Relaxed structures from a DFT study of the reaction Si-H + HF → Si-F + H2 of one molecule with one Si-H bond in hydrogenated amorphous silicon carbonitride (SiCN:H) with 39% H (modelled as Si36N22C28H54)

They can include metastable forms, forms that only their symmetry keeps from distorting, and reference structures, such as a clean host or a free molecule. Many lattices were held, and may come from another functional. Learned potentials proposed many of the starting structures, and made any amorphous part.

A cell of the film with the gas or its products, at a minimum along the reaction's path (28 C, 1 F, 55 H, 22 N and 36 Si atoms), relaxed in r2SCAN+rVV10:
142
Lattice="11.5693 0.2679 -0.4327 0.2692 11.4984 0.0281 -0.4302 0.0328 11.6362" pbc="T T T"
C 7.856 11.082 0.048
H 8.258 3.412 0.22
C 5.333 6.906 0.224
Si 8.799 0.998 0.251
N 4.949 2.992 0.337
H 0.359 3.452 0.532
H 3.537 9.706 0.599
C 0.159 2.404 0.727
H 11.391 8.462 0.664
C 8.003 2.607 0.929
Si 3.411 3.681 0.908
H 0.703 5.31 0.952
Si 3.646 6.796 1
H 6.109 6.839 0.994
C 0.707 8.841 1.049
H 4.755 10.825 1.029
Si 1.751 1.517 1.137
H 10.995 2.682 1.097
Si 0.332 10.673 1.128
C 5.029 0.259 1.183
C 10.152 0.295 1.486
Si 6.265 3.089 1.499
H 10.698 1.185 1.828
H 8.572 2.858 1.843
Si 6.961 11.033 1.756
N 1.769 11.422 1.777
H 6.418 4.522 1.874
C 3.36 5.209 1.91
C 2.887 2.413 2.222
H 4.049 8.925 2.229
H 11.538 6.882 2.43
C 3.453 8.023 2.416
H 4.288 5.089 2.496
Si 4.296 1.252 2.553
Si 1.641 8.439 2.639
N 6.262 9.786 2.796
N 7.772 0.373 2.899
N 5.705 2.218 2.918
H 6.859 9.004 3.069
H 9.62 9.785 3.247
Si 9.668 11.272 3.165
C 0.908 6.898 3.348
Si 2.108 5.477 3.38
Si 2.099 11.324 3.46
H 5.623 6.757 3.59
N 1.442 9.767 3.746
Si 6.86 1.434 3.939
Si 2.07 2.654 3.861
N 1.13 4.108 3.87
C 3.901 11.578 3.886
Si 4.288 7.313 3.972
N 1.023 1.256 4.077
H 7.294 3.609 4.219
Si 5.324 10.372 4.193
H 0.68 7.045 4.414
N 7.714 2.759 4.594
H 10.752 5.733 4.631
N 3.337 5.91 4.592
H 1.21 9.465 4.68
N 10.516 11.743 4.723
Si 11.357 1.592 4.837
N 10.485 3.095 4.854
H 5.436 4.397 4.933
C 5.893 0.374 5.111
C 4.73 8.79 5.11
Si -0.035 4.231 5.207
H 9.563 8.603 5.249
Si 4.144 1.06 5.416
C 3.208 2.771 5.395
Si 4.051 4.53 5.454
H 8.539 5.589 5.465
Si 8.943 3.139 5.73
H 3.852 9.081 5.706
H 8.353 9.818 5.711
H 5.496 8.444 5.823
H 6.494 0.216 6.015
C 9.304 9.353 6.002
H 0.849 8.613 6.2
H 1.509 10.286 6.155
Si 10.645 10.641 6.154
C 8.641 4.886 6.3
N 0.721 1.457 6.743
N 0.904 4.218 6.666
C 0.814 9.604 6.668
Si 1.886 2.796 6.833
N 3.806 0.288 6.91
H 7.704 4.914 6.871
H 1.371 5.099 6.884
H 9.442 5.258 6.949
H 9.161 8.823 6.947
H 4.536 10.877 6.985
N 8.518 2.115 7.129
N 4.059 4.939 7.131
H 7.568 2.48 7.29
F 11.363 7.427 7.302
H 4.113 5.918 7.392
C 10.615 11.508 7.85
H 7.201 10.972 7.887
H 5.485 2.919 7.97
H 2.898 8.676 8.222
Si 0.313 0.85 8.293
Si 1.688 9.546 8.308
Si 8.791 0.926 8.358
C 2.797 2.621 8.448
Si 4.295 3.744 8.354
Si 3.284 0.789 8.454
H 0.054 7.702 8.521
N 7.739 11.329 8.673
C 2.036 11.278 8.845
H -0.051 5.269 8.99
H 9.25 8.603 9.107
H 5.565 1.098 9.281
Si 10.884 10.352 9.356
N 0.171 2.158 9.488
H 4.598 4.43 9.625
C 11.193 5.705 9.587
H 10.604 6.628 9.611
N 0.595 8.84 9.551
C 4.655 0.691 9.728
H 6.65 9.267 9.793
H 10.52 4.882 9.856
C 9.394 9.353 9.9
H 5.142 11.127 9.945
H 8.51 2.648 10.037
Si 1.764 2.685 10.019
C 8.98 1.656 10.122
Si 7.763 10.226 10.053
Si 10.781 1.807 10.388
H 3.539 9.425 10.539
Si 1.895 11.252 10.671
H 9.661 8.792 10.802
C 0.034 11.255 11.025
N 1.976 4.041 11.108
H 5.056 6.123 11.145
C 2.297 1.356 11.214
Si 1.335 8.477 11.159
C 2.724 9.686 11.223
H 6.597 11.663 11.211
Si 0.978 5.455 11.275
H 5.037 7.888 11.33
Si 4.133 1.377 11.391
N 1.949 6.887 11.38

A cell of the film with the gas or its products, at a minimum along the reaction's path (28 C, 1 F, 55 H, 22 N and 36 Si atoms), relaxed in r2SCAN+rVV10:
142
Lattice="11.5693 0.2679 -0.4327 0.2692 11.4984 0.0281 -0.4302 0.0328 11.6362" pbc="T T T"
H 5.53 7.867 -0.16
Si 4.59 1.371 -0.15
C 7.883 11.096 0.155
H 8.274 3.425 0.307
Si 8.825 1.014 0.351
N 4.969 3.02 0.433
C 5.391 6.919 0.371
H 0.402 3.495 0.602
H 0.499 5.397 0.639
H 3.575 9.775 0.746
C 0.191 2.45 0.816
H 11.441 8.488 0.769
C 8.021 2.624 1.021
Si 3.424 3.711 0.987
Si 3.691 6.819 1.122
H 6.161 6.852 1.147
H 4.793 10.855 1.121
Si 1.774 1.544 1.23
H 11.025 2.742 1.186
C 0.751 8.876 1.166
Si 0.362 10.703 1.236
C 5.061 0.29 1.28
C 10.179 0.323 1.593
Si 6.286 3.113 1.595
H 9.185 5.627 1.75
H 10.718 1.219 1.929
H 8.594 2.883 1.93
Si 6.988 11.057 1.857
N 1.795 11.456 1.886
H 6.442 4.544 1.972
C 3.373 5.226 2.008
C 2.911 2.44 2.314
H 4.098 8.941 2.346
H 9.435 5.612 2.454
H 11.587 6.903 2.464
C 3.492 8.046 2.534
Si 4.322 1.279 2.648
H 4.29 5.071 2.604
Si 1.679 8.466 2.746
N 6.287 9.809 2.895
N 7.798 0.394 3.004
N 5.729 2.245 3.018
H 6.881 9.022 3.162
H 9.639 9.798 3.339
Si 9.693 11.285 3.267
C 0.938 6.916 3.416
Si 2.13 5.5 3.475
Si 2.127 11.346 3.565
H 5.648 6.764 3.717
N 1.477 9.789 3.862
C 3.66 0.103 3.954
Si 6.884 1.456 4.038
Si 2.094 2.67 3.952
N 1.141 4.125 3.961
Si 4.314 7.331 4.087
N 1.045 1.276 4.182
H 7.37 3.633 4.282
Si 5.351 10.394 4.291
H 0.666 7.05 4.471
N 7.741 2.777 4.696
F 10.717 5.796 4.747
N 3.352 5.923 4.696
H 1.192 9.499 4.784
N 10.55 11.73 4.835
Si 11.382 1.584 4.946
N 10.507 3.096 4.968
H 5.462 4.415 5.036
C 5.921 0.396 5.211
C 4.757 8.813 5.219
Si 0.007 4.187 5.299
H 9.569 8.624 5.314
Si 4.172 1.076 5.512
C 3.233 2.784 5.488
Si 4.075 4.543 5.552
H 8.5 5.583 5.672
Si 8.957 3.132 5.85
H 3.877 9.107 5.81
H 5.522 8.476 5.937
H 8.363 9.764 5.941
H 6.522 0.235 6.114
C 9.349 9.321 6.13
H 1.548 10.142 6.275
Si 10.673 10.628 6.274
H 0.813 8.519 6.362
C 8.636 4.856 6.478
N 0.945 4.214 6.739
N 0.745 1.448 6.847
C 0.812 9.524 6.809
Si 1.916 2.776 6.923
H 1.514 5.056 6.853
N 3.825 0.297 7.001
H 7.715 4.832 7.074
H 9.445 5.218 7.122
H 9.29 8.738 7.055
H 4.524 10.87 7.059
N 8.527 2.068 7.21
N 4.069 4.949 7.232
H 7.559 2.395 7.344
H 4.189 5.921 7.496
H 5.505 2.908 8.011
H 7.217 10.97 8.005
C 10.648 11.498 7.965
Si 0.344 0.839 8.402
Si 4.327 3.734 8.434
H 2.908 8.652 8.357
Si 8.821 0.912 8.466
C 2.825 2.62 8.535
Si 1.686 9.508 8.458
Si 3.309 0.785 8.551
H 11.251 5.014 8.846
H 0.744 6.07 8.768
N 7.768 11.319 8.786
C 2.067 11.269 8.944
H 9.296 8.612 9.237
H 10.874 6.702 9.28
H 5.591 1.118 9.375
Si 10.926 10.353 9.49
N 0.197 2.171 9.576
C 0.111 5.707 9.583
H 4.664 4.399 9.708
N 0.64 8.888 9.727
C 4.684 0.709 9.825
H 6.678 9.265 9.916
C 9.426 9.363 10.033
Si 1.793 2.699 10.104
H 8.522 2.654 10.125
H 5.18 11.148 10.052
C 9.005 1.669 10.22
Si 7.793 10.225 10.172
Si 10.806 1.836 10.489
H 3.599 9.471 10.693
Si 1.923 11.271 10.775
H 9.692 8.799 10.934
C 0.061 11.293 11.138
N 2.013 4.078 11.167
Si 1.065 5.539 11.16
C 2.323 1.384 11.308
H 5.12 6.135 11.293
Si 1.39 8.524 11.288
H 6.626 11.677 11.313
C 2.776 9.735 11.368
N 2.026 6.935 11.495

A cell of the film after the reaction, with the volatile product taken out (28 C, 1 F, 53 H, 22 N and 36 Si atoms), relaxed in r2SCAN+rVV10:
140
Lattice="11.5693 0.2679 -0.4327 0.2692 11.4984 0.0281 -0.4302 0.0328 11.6362" pbc="T T T"
H 5.52 7.873 -0.159
Si 4.584 1.377 -0.149
C 7.876 11.103 0.155
H 8.272 3.435 0.313
Si 8.819 1.021 0.352
N 4.963 3.026 0.434
C 5.382 6.924 0.369
H 0.396 3.499 0.602
H 0.484 5.402 0.625
H 3.57 9.779 0.746
C 0.186 2.454 0.816
H 11.433 8.495 0.767
C 8.017 2.632 1.024
Si 3.417 3.716 0.987
Si 3.683 6.823 1.122
H 6.155 6.853 1.142
H 4.786 10.861 1.12
Si 1.768 1.548 1.23
H 11.02 2.744 1.185
C 0.743 8.882 1.166
Si 0.355 10.709 1.235
C 5.055 0.295 1.28
C 10.172 0.328 1.593
Si 6.28 3.119 1.596
H 10.712 1.224 1.93
H 8.587 2.886 1.937
Si 6.982 11.062 1.857
N 1.788 11.46 1.886
H 6.438 4.55 1.974
C 3.365 5.23 2.009
C 2.904 2.445 2.314
H 4.088 8.945 2.346
H 11.578 6.904 2.457
C 3.483 8.05 2.534
Si 4.315 1.284 2.648
H 4.282 5.076 2.606
Si 1.67 8.47 2.745
N 6.28 9.814 2.894
N 7.792 0.398 3.003
N 5.723 2.25 3.018
H 6.871 9.024 3.159
H 9.631 9.803 3.34
Si 9.686 11.29 3.267
C 0.927 6.92 3.413
Si 2.12 5.504 3.475
Si 2.12 11.35 3.564
H 5.639 6.769 3.718
N 1.469 9.793 3.862
C 3.653 0.107 3.954
Si 6.877 1.46 4.037
Si 2.086 2.675 3.952
N 1.133 4.13 3.961
Si 4.305 7.336 4.087
N 1.037 1.28 4.181
H 7.36 3.636 4.287
Si 5.344 10.398 4.29
H 0.651 7.053 4.466
N 7.734 2.781 4.697
F 10.71 5.804 4.749
N 3.342 5.929 4.696
H 1.216 9.496 4.791
N 10.542 11.736 4.835
Si 11.375 1.589 4.946
N 10.499 3.101 4.969
H 5.451 4.421 5.03
C 5.914 0.4 5.21
C 4.749 8.818 5.218
Si -0.003 4.194 5.3
H 9.578 8.616 5.326
Si 4.165 1.081 5.512
C 3.226 2.788 5.488
Si 4.067 4.548 5.551
H 8.512 5.592 5.676
H 3.869 9.113 5.809
Si 8.949 3.136 5.85
H 5.513 8.481 5.936
H 8.361 9.761 5.918
H 6.516 0.238 6.112
C 9.345 9.324 6.128
H 1.539 10.157 6.278
Si 10.665 10.634 6.273
H 0.809 8.529 6.358
C 8.626 4.859 6.48
N 0.937 4.218 6.739
N 0.739 1.452 6.846
C 0.806 9.532 6.809
Si 1.909 2.781 6.923
H 1.504 5.061 6.857
N 3.82 0.302 7.002
H 7.691 4.834 7.054
H 9.421 5.213 7.146
H 9.273 8.754 7.061
H 4.521 10.877 7.061
N 8.519 2.073 7.21
N 4.062 4.953 7.23
H 7.55 2.397 7.343
H 4.182 5.926 7.494
H 5.5 2.915 8.019
H 7.21 10.977 8.006
C 10.641 11.504 7.964
Si 0.337 0.845 8.402
Si 4.32 3.741 8.435
H 2.901 8.657 8.357
Si 8.814 0.917 8.466
C 2.818 2.625 8.534
Si 1.679 9.514 8.458
Si 3.303 0.79 8.552
H 11.264 5.022 8.823
H 0.755 6.086 8.762
N 7.762 11.324 8.786
C 2.061 11.274 8.944
H 9.289 8.618 9.239
H 10.876 6.706 9.264
H 5.585 1.124 9.375
Si 10.919 10.359 9.49
N 0.191 2.176 9.576
C 0.118 5.714 9.57
H 4.651 4.41 9.708
N 0.634 8.894 9.727
C 4.677 0.714 9.826
H 6.672 9.271 9.918
C 9.419 9.369 10.034
Si 1.787 2.704 10.104
H 8.515 2.66 10.125
H 5.174 11.154 10.053
C 8.998 1.675 10.22
Si 7.786 10.231 10.172
Si 10.8 1.841 10.488
H 3.592 9.476 10.693
Si 1.917 11.276 10.774
H 9.686 8.805 10.934
C 0.054 11.299 11.138
N 2.007 4.083 11.167
Si 1.059 5.544 11.154
C 2.317 1.389 11.308
H 5.108 6.142 11.288
Si 1.383 8.53 11.288
H 6.62 11.684 11.312
C 2.77 9.739 11.368
N 2.018 6.94 11.496

A cell of the film after the gas was taken out (28 C, 54 H, 22 N and 36 Si atoms), relaxed in r2SCAN+rVV10:
140
Lattice="11.5693 0.2679 -0.4327 0.2692 11.4984 0.0281 -0.4302 0.0328 11.6362" pbc="T T T"
C 7.86 11.084 0.098
Si 8.803 1.002 0.296
H 8.255 3.415 0.261
C 5.362 6.908 0.318
N 4.945 3.002 0.377
H 0.384 3.475 0.548
H 0.455 5.381 0.547
H 11.406 8.472 0.706
H 3.549 9.757 0.691
C 0.171 2.43 0.761
Si 3.399 3.691 0.931
C 8 2.611 0.97
H 11.005 2.723 1.131
Si 3.661 6.801 1.067
H 6.132 6.835 1.093
C 0.719 8.855 1.113
H 4.771 10.835 1.061
C 5.038 0.27 1.223
Si 1.751 1.522 1.174
Si 0.336 10.684 1.18
C 10.154 0.307 1.538
Si 6.26 3.095 1.541
Si 6.965 11.039 1.8
N 1.771 11.432 1.829
H 10.696 1.201 1.876
H 8.568 2.864 1.884
H 6.416 4.527 1.92
C 3.345 5.207 1.951
C 2.889 2.417 2.257
H 4.048 8.926 2.296
H 11.547 6.871 2.404
H 4.261 5.055 2.549
C 3.453 8.024 2.482
Si 4.296 1.257 2.591
Si 1.639 8.441 2.696
N 6.263 9.789 2.836
N 7.774 0.376 2.949
N 5.704 2.224 2.962
H 6.855 9 3.101
Si 9.669 11.268 3.211
H 9.613 9.78 3.278
Si 2.099 5.473 3.417
C 0.894 6.886 3.366
Si 2.102 11.323 3.508
H 5.614 6.743 3.657
N 1.445 9.768 3.808
Si 2.069 2.647 3.894
N 1.121 4.098 3.895
C 3.904 11.578 3.924
Si 6.857 1.437 3.983
Si 4.281 7.31 4.031
N 1.023 1.252 4.125
Si 5.327 10.371 4.233
H 7.307 3.615 4.255
H 0.618 7.016 4.423
N 7.705 2.762 4.646
N 3.319 5.904 4.64
H 10.744 5.702 4.668
H 1.162 9.483 4.733
N 10.525 11.709 4.778
Si 11.359 1.566 4.888
N 10.48 3.067 4.901
H 5.429 4.402 4.969
C 5.895 0.372 5.154
Si -0.039 4.198 5.231
H 9.532 8.623 5.247
C 4.731 8.791 5.161
C 3.209 2.761 5.43
Si 4.146 1.053 5.455
Si 4.044 4.522 5.493
H 8.576 5.582 5.567
Si 8.941 3.114 5.781
H 3.854 9.088 5.755
H 5.497 8.452 5.878
H 8.333 9.748 5.906
H 6.497 0.211 6.056
C 9.322 9.306 6.077
H 1.521 10.121 6.222
Si 10.646 10.614 6.219
H 0.785 8.499 6.31
C 8.66 4.856 6.383
N 0.918 4.19 6.677
N 0.721 1.427 6.789
H 1.47 5.039 6.812
C 0.783 9.505 6.756
N 3.799 0.274 6.944
Si 1.888 2.76 6.863
H 7.722 4.884 6.951
H 9.465 5.188 7.049
H 9.276 8.711 6.995
H 4.499 10.848 7.005
N 8.507 2.068 7.156
N 4.048 4.927 7.172
H 7.536 2.39 7.282
H 4.162 5.901 7.437
C 10.621 11.485 7.908
H 5.48 2.886 7.954
H 7.178 10.978 7.952
Si 0.319 0.823 8.344
H 2.878 8.631 8.303
Si 8.797 0.905 8.409
Si 4.303 3.712 8.375
Si 1.658 9.489 8.404
Si 3.283 0.766 8.494
C 2.8 2.601 8.476
H 11.275 5.006 8.733
H 0.781 6.069 8.698
N 7.743 11.312 8.728
C 2.041 11.25 8.888
H 10.886 6.691 9.175
H 9.266 8.6 9.179
H 5.565 1.102 9.317
Si 10.898 10.339 9.434
N 0.173 2.153 9.52
C 0.126 5.696 9.492
H 4.639 4.379 9.648
N 0.611 8.872 9.673
C 4.658 0.691 9.768
H 6.649 9.259 9.856
Si 1.77 2.68 10.046
C 9.396 9.35 9.974
H 5.156 11.13 9.995
H 8.501 2.643 10.073
Si 7.765 10.216 10.112
C 8.982 1.657 10.166
Si 10.784 1.82 10.433
H 3.569 9.449 10.637
Si 1.897 11.252 10.718
H 9.66 8.787 10.875
N 1.99 4.059 11.109
Si 1.044 5.52 11.088
C 0.034 11.276 11.083
H 5.089 6.129 11.235
Si 1.36 8.506 11.234
C 2.299 1.365 11.251
C 2.748 9.715 11.313
H 6.603 11.666 11.258
Si 4.136 1.385 11.43
N 1.998 6.917 11.44
H 5.071 7.892 11.43

A cell of the film with the gas or its products, at a minimum along the reaction's path (28 C, 1 F, 55 H, 22 N and 36 Si atoms), relaxed in r2SCAN+rVV10:
142
Lattice="11.2505 -0.0813 -0.3651 -0.0861 11.3931 0.3412 -0.3669 0.3356 11.7494" pbc="T T T"
Si 6.973 0.393 -0.019
H 9.188 2.797 0.09
C 9.476 3.857 0.102
Si 10.95 8.007 0.134
H 3.498 0.779 0.262
H 0.154 5.855 0.303
H 5.946 1.394 0.38
Si 3.983 6.283 0.354
Si 2.507 8.643 0.372
Si 5.403 8.973 0.388
H 9.248 9.572 0.438
N 9.457 8.616 0.702
Si 8.138 7.489 0.93
N 0.976 9.235 0.883
H 9.572 4.169 1.142
N -0.026 6.449 1.113
N 2.6 7.064 1.053
N 3.895 9.39 1.187
H 6.002 5.111 1.255
C 6.597 8.32 1.639
C 5.157 5.646 1.703
H 8.805 11.139 1.722
C 7.729 11.28 1.883
H 9.67 6.196 1.995
H 7.734 0.735 2.236
Si 1.335 6.661 2.161
H 4.58 4.911 2.281
N 8.736 6.526 2.258
Si 0.914 9.514 2.576
Si 5.741 7.042 2.816
H 9.306 9.314 2.804
Si 7.085 9.755 2.783
H -0.073 10.587 2.806
H 10.994 4.539 3.029
Si 3.934 9.269 2.959
N 0.528 7.924 3.133
H 2.05 1.072 3.271
N 2.127 5.65 3.284
H 4.187 2.946 3.408
N 2.394 9.881 3.412
H 5.276 11.308 3.459
H 9.684 1.004 3.557
H 9.372 4.166 3.593
N 4.225 7.619 3.587
C 5.425 10.227 3.605
H 1.766 4.784 3.682
C 8.623 9.176 3.663
Si 8.591 7.302 3.83
C 10.432 4.151 3.88
H 10.714 3.105 4.021
N 6.924 6.881 4.093
C 1.877 0.875 4.334
H 5.306 2.006 4.424
C 4.451 2.695 4.444
Si 3.073 6.581 4.446
C 9.352 0.601 4.519
H 0.871 1.247 4.559
H 8.297 0.871 4.657
H 6.087 4.887 4.655
H 5.458 10.056 4.691
Si 0.322 7.954 4.846
H 6.493 7.228 4.942
Si 1.799 10.468 4.948
Si 9.519 10.139 4.958
C 10.018 6.943 5.123
H 9.917 1.107 5.312
Si 2.989 1.955 5.312
C 0.085 9.79 5.339
Si 4.981 4.24 5.371
Si 10.516 5.165 5.444
N 1.918 7.467 5.413
N 1.908 3.263 5.548
N 3.651 5.381 5.583
H 0.985 2.917 5.801
H 8.284 4.482 6.147
F 5.836 7.745 6.439
Si 2.312 4.616 6.496
C 9.281 4.445 6.61
H 7.901 9.244 6.584
C 8.981 9.464 6.627
C 2.427 9.983 6.637
N 0.752 5.257 6.728
H 6.395 2.905 6.811
H 9.519 3.387 6.804
H 6.243 6.904 6.777
H 5.021 10.713 6.768
N 3.527 1.35 6.887
Si 9.882 7.817 6.851
C 5.579 3.613 7.046
Si 2.115 8.085 7.011
H 6.868 5.891 7.087
Si 0.62 9.982 7.16
Si 3.715 10.997 7.437
H 0.681 5.966 7.464
H 8.916 0.56 7.571
H 4.228 7.469 7.657
C 0.417 8.216 7.819
Si 4.193 2.669 7.88
H 6.127 8.526 7.979
Si 6.349 4.913 8.143
Si 9.301 10.548 8.108
C 3.017 4.143 8.153
N 9.003 7.012 8.163
C 3.302 7.43 8.241
Si 9.249 5.272 8.273
H 6.4 11.201 8.508
H 2.134 3.808 8.723
C -0.077 10.668 8.756
H 10.536 4.994 8.984
N 6.015 8.638 8.982
H 6.004 1.778 9.098
Si 3.59 5.7 9.078
N 3.783 10.462 9.086
H 8.032 3.403 9.155
C 7.834 4.485 9.165
N 5.34 5.838 9.183
H 0.252 11.623 9.18
C 4.942 1.863 9.358
Si 0.446 8.954 9.538
Si 3.506 8.751 9.587
C 8.427 9.795 9.575
Si 6.615 10.171 9.555
Si 8.847 7.933 9.681
Si 5.922 7.265 10.041
H 4.888 2.562 10.204
N 10.519 8.126 10.194
Si 4.205 11.618 10.322
N 1.964 8.931 10.393
H 8.978 10.27 10.394
H 2.427 1.683 10.487
H 7.574 1.422 10.826
C 2.988 5.393 10.833
Si 7.742 5.08 10.935
H 1.889 5.384 10.867
C 7.629 6.991 10.901
C 2.828 0.8 11.007
H 3.312 4.361 11.035
C 4.503 7.929 11.027
C 5.696 10.742 11.121
H 10.085 4.265 11.363
H 1.921 11.483 11.451
H 6.488 4.57 11.55

A cell of the film with the gas or its products, at a minimum along the reaction's path (28 C, 1 F, 55 H, 22 N and 36 Si atoms), relaxed in r2SCAN+rVV10:
142
Lattice="11.2505 -0.0813 -0.3651 -0.0861 11.3931 0.3412 -0.3669 0.3356 11.7494" pbc="T T T"
Si 7.035 0.358 -0.089
H 9.205 2.788 0.07
C 9.481 3.851 0.08
H 3.537 0.785 0.182
Si 10.957 8.01 0.152
H 6.01 1.37 0.283
H 0.15 5.857 0.316
Si 3.995 6.301 0.338
Si 2.505 8.668 0.371
Si 5.413 8.975 0.369
H 9.247 9.569 0.476
N 9.452 8.603 0.701
Si 8.129 7.482 0.943
N 0.974 9.252 0.886
N 2.604 7.082 1.029
H 9.578 4.164 1.12
N -0.026 6.45 1.127
N 3.904 9.404 1.167
H 6.026 5.162 1.263
C 6.592 8.327 1.641
C 5.169 5.686 1.704
H 8.835 11.132 1.717
C 7.755 11.277 1.843
H 9.626 6.178 2.065
H 7.742 0.752 2.168
Si 1.347 6.674 2.155
H 4.588 4.933 2.256
N 8.696 6.538 2.299
Si 0.913 9.534 2.578
H 9.309 9.313 2.811
Si 7.085 9.776 2.769
H -0.083 10.598 2.804
Si 5.728 7.075 2.851
Si 3.935 9.297 2.949
H 11.001 4.563 3.027
N 0.535 7.94 3.128
H 1.969 1.109 3.29
N 2.139 5.664 3.275
H 4.149 2.946 3.4
N 2.394 9.915 3.4
H 5.271 11.341 3.402
H 9.666 1.025 3.564
H 9.374 4.194 3.585
N 4.199 7.648 3.578
C 5.425 10.265 3.575
H 1.775 4.798 3.671
C 8.615 9.196 3.664
C 10.434 4.174 3.874
Si 8.556 7.329 3.871
H 10.711 3.127 4.013
N 6.88 6.949 4.167
C 1.837 0.889 4.354
H 5.276 2.014 4.415
C 4.42 2.702 4.436
Si 3.067 6.6 4.446
C 9.335 0.616 4.524
H 0.833 1.237 4.623
H 6.06 4.881 4.603
H 8.275 0.871 4.657
H 5.46 10.11 4.663
Si 0.31 7.967 4.841
Si 1.794 10.481 4.944
Si 9.515 10.156 4.957
C 10.009 6.959 5.13
H 6.457 7.191 5.064
H 9.889 1.13 5.32
Si 2.96 1.971 5.314
C 0.08 9.801 5.335
Si 4.968 4.252 5.354
Si 10.51 5.18 5.445
N 1.903 7.476 5.408
N 1.89 3.289 5.538
N 3.643 5.4 5.581
H 0.967 2.95 5.798
H 8.267 4.526 6.132
F 5.501 8.425 6.348
Si 2.307 4.632 6.497
C 9.262 4.462 6.595
H 7.896 9.268 6.556
C 8.978 9.475 6.626
C 2.428 9.986 6.629
N 0.744 5.271 6.735
H 5.02 10.83 6.708
H 6.388 2.924 6.786
H 9.481 3.399 6.781
N 3.484 1.365 6.892
Si 9.882 7.828 6.855
C 5.569 3.629 7.021
Si 2.111 8.086 7.004
H 6.788 6 7.098
Si 0.621 9.994 7.155
H 5.619 8.535 7.332
Si 3.72 11.015 7.4
H 0.666 5.961 7.486
H 8.907 0.561 7.594
H 4.208 7.404 7.668
C 0.415 8.233 7.819
Si 4.196 2.678 7.862
Si 6.344 4.971 8.084
Si 9.304 10.552 8.109
C 3.007 4.136 8.154
N 9.016 7.023 8.178
C 3.278 7.407 8.247
Si 9.232 5.271 8.265
H 7.005 8.22 8.253
H 6.421 11.142 8.439
H 2.119 3.79 8.71
N 6.182 8.515 8.803
C -0.076 10.681 8.753
H 6.04 1.752 9.005
H 10.524 4.989 8.967
N 3.862 10.407 9.036
H 7.997 3.408 9.126
C 7.811 4.493 9.143
Si 3.578 5.674 9.095
N 5.318 5.798 9.216
H 0.245 11.638 9.178
C 4.987 1.835 9.302
Si 0.436 8.971 9.534
Si 6.633 10.117 9.488
Si 3.451 8.743 9.573
C 8.444 9.774 9.571
Si 8.885 7.918 9.712
Si 5.925 7.231 10.017
H 4.966 2.521 10.159
N 10.544 8.123 10.211
Si 4.254 11.592 10.27
H 2.471 1.662 10.396
N 1.952 8.968 10.391
H 8.951 10.269 10.405
H 7.65 1.358 10.752
C 2.866 0.787 10.933
Si 7.735 5.062 10.918
H 1.887 5.365 10.91
C 2.984 5.385 10.853
C 7.63 6.981 10.905
C 4.518 7.956 10.968
H 3.33 4.362 11.065
C 5.732 10.704 11.067
H 10.088 4.269 11.338
H 1.955 11.478 11.391
H 6.49 4.557 11.556
